Relaxed surfaces of ScSbO3 (P-31c)

Miller indices refer to the conventional cell with roughly a = 5.3 Å, c = 14.1 Å. A slab's termination, or an adsorbate's site, needn't be the most stable one. Unless it was free, the lattice is the bulk crystal's, which may come from another functional.

A (0001) slab (12 O, 4 Sb and 4 Sc atoms), relaxed in r2SCAN:
20
Lattice="5.2835 0 0 -2.6418 4.5757 0 0 0 26.0972" pbc="T T F"
Sb 2.642 1.525 7.45
O 3.51 0.021 8.39
O 0.905 1.526 8.39
O 3.51 3.029 8.39
Sc 0 0 9.518
Sc 0 3.05 9.519
O 1.773 0.021 10.647
O 4.379 1.524 10.647
O 1.774 3.03 10.647
Sb 2.642 1.525 11.588
Sb 0 3.05 14.509
O 0.868 1.546 15.45
O -1.737 3.051 15.45
O 0.869 4.554 15.45
Sc 0 0 16.579
Sc 2.642 1.525 16.578
O -0.868 1.547 17.707
O 1.736 3.05 17.707
O -0.868 4.554 17.707
Sb 0 3.05 18.647
